Relaxed structures: NiO2

In NiO2, one Ni atom in 9 was replaced by Co, Cu or Au. All runs used one cell of 27 atoms, in which the atoms and the lattice relaxed.

NiO2 (P-3m1), relaxed in vdW-DF3-opt2 (Quantum ESPRESSO):
{"group": "P-3m1", "cell": {"a": 2.796, "c": 4.284}, "sites": [["Ni", "1a", 0, 0, 0], ["O", "2d", "1/3", "2/3", 0.2187]]}

Co substituting for Ni in NiO2 (P-3m1), 1 in 9, spin-polarized, relaxed in r2SCAN+D3(BJ) (our DFT code):
{"group": "R-3m", "cell": {"a": 8.329, "c": 13.146}, "sites": [["Co", "3a", 0, 0, 0], ["Ni", "6c", 0, 0, 0.3332], ["Ni", "18f", 0, 0.3336, 0], ["O", "18h", 0.1105, 0.5553, 0.5959], ["O", "18h", 0.111, 0.222, 0.5953], ["O", "18h", 0.111, 0.222, 0.2619]]}

Co substituting for Ni in NiO2 (P-3m1), 1 in 9, spin-polarized, relaxed in rVV10 (our DFT code):
{"group": "R-3m", "cell": {"a": 8.533, "c": 12.799}, "sites": [["Co", "3a", 0, 0, 0], ["Ni", "6c", 0, 0, 0.3332], ["Ni", "18f", 0, 0.3334, 0], ["O", "18h", 0.111, 0.2219, 0.2591], ["O", "18h", 0.111, 0.222, 0.9267], ["O", "18h", 0.1111, 0.2221, 0.5926]]}

Co substituting for Ni in NiO2 (P-3m1), 1 in 9, spin-polarized, relaxed in r2SCAN+rVV10 (our DFT code):
{"group": "R-3m", "cell": {"a": 8.325, "c": 12.97}, "sites": [["Co", "3a", 0, 0, 0], ["Ni", "6c", 0, 0, 0.3332], ["Ni", "18f", 0, 0.3336, 0], ["O", "18h", 0.1105, 0.5553, 0.5949], ["O", "18h", 0.111, 0.222, 0.2608], ["O", "18h", 0.111, 0.222, 0.5943]]}

Cu substituting for Ni in NiO2 (P-3m1), 1 in 9, spin-polarized, relaxed in r2SCAN+D3(BJ) (our DFT code):
{"group": "R-3m", "cell": {"a": 8.355, "c": 13.005}, "sites": [["Cu", "3a", 0, 0, 0], ["Ni", "6c", 0, 0, 0.3334], ["Ni", "18f", 0, 0.3345, 0], ["O", "18h", 0.104, 0.552, 0.5939], ["O", "18h", 0.1108, 0.2215, 0.2614], ["O", "18h", 0.1109, 0.2217, 0.5946]]}

Cu substituting for Ni in NiO2 (P-3m1), 1 in 9, spin-polarized, relaxed in rVV10 (our DFT code):
{"group": "R-3m", "cell": {"a": 8.567, "c": 12.707}, "sites": [["Cu", "3a", 0, 0, 0], ["Ni", "6c", 0, 0, 0.3336], ["Ni", "18f", 0, 0.3346, 0], ["O", "18h", 0.1035, 0.5517, 0.5915], ["O", "18h", 0.1107, 0.2214, 0.259], ["O", "18h", 0.1108, 0.2217, 0.592]]}

Cu substituting for Ni in NiO2 (P-3m1), 1 in 9, spin-polarized, relaxed in r2SCAN+rVV10 (our DFT code):
{"group": "R-3m", "cell": {"a": 8.351, "c": 12.847}, "sites": [["Cu", "3a", 0, 0, 0], ["Ni", "6c", 0, 0, 0.3334], ["Ni", "18f", 0, 0.3345, 0], ["O", "18h", 0.1041, 0.5521, 0.5929], ["O", "18h", 0.1108, 0.2215, 0.2604], ["O", "18h", 0.1109, 0.2217, 0.5936]]}

Au substituting for Ni in NiO2 (P-3m1), 1 in 9, relaxed in r2SCAN+D3(BJ) (our DFT code):
{"group": "R-3m", "cell": {"a": 8.48, "c": 12.978}, "sites": [["Au", "3a", 0, 0, 0], ["Ni", "6c", 0, 0, 0.3333], ["Ni", "18f", 0, 0.3389, 0], ["O", "18h", 0.0954, 0.5477, 0.5925], ["O", "18h", 0.1097, 0.2194, 0.595], ["O", "18h", 0.1106, 0.2212, 0.2614]]}

Au substituting for Ni in NiO2 (P-3m1), 1 in 9, relaxed in rVV10 (our DFT code):
{"group": "R-3m", "cell": {"a": 8.691, "c": 12.682}, "sites": [["Au", "3a", 0, 0, 0], ["Ni", "6c", 0, 0, 0.3337], ["Ni", "18f", 0, 0.339, 0], ["O", "18h", 0.0946, 0.5473, 0.59], ["O", "18h", 0.1097, 0.2193, 0.5923], ["O", "18h", 0.1104, 0.2208, 0.2591]]}

Au substituting for Ni in NiO2 (P-3m1), 1 in 9, relaxed in vdW-DF3-opt2 (Quantum ESPRESSO):
{"group": "R-3m", "cell": {"a": 8.549, "c": 12.681}, "sites": [["Au", "3a", 0, 0, 0], ["Ni", "6c", 0, 0, 0.3334], ["Ni", "18f", 0, 0.3389, 0], ["O", "18h", 0.0943, 0.5471, 0.5908], ["O", "18h", 0.1097, 0.2194, 0.5935], ["O", "18h", 0.1104, 0.2208, 0.2599]]}

Au substituting for Ni in NiO2 (P-3m1), 1 in 9, relaxed in r2SCAN+rVV10 (our DFT code):
{"group": "R-3m", "cell": {"a": 8.476, "c": 12.809}, "sites": [["Au", "3a", 0, 0, 0], ["Ni", "6c", 0, 0, 0.3334], ["Ni", "18f", 0, 0.3389, 0], ["O", "18h", 0.0954, 0.5477, 0.5914], ["O", "18h", 0.1097, 0.2194, 0.594], ["O", "18h", 0.1105, 0.2211, 0.2604]]}
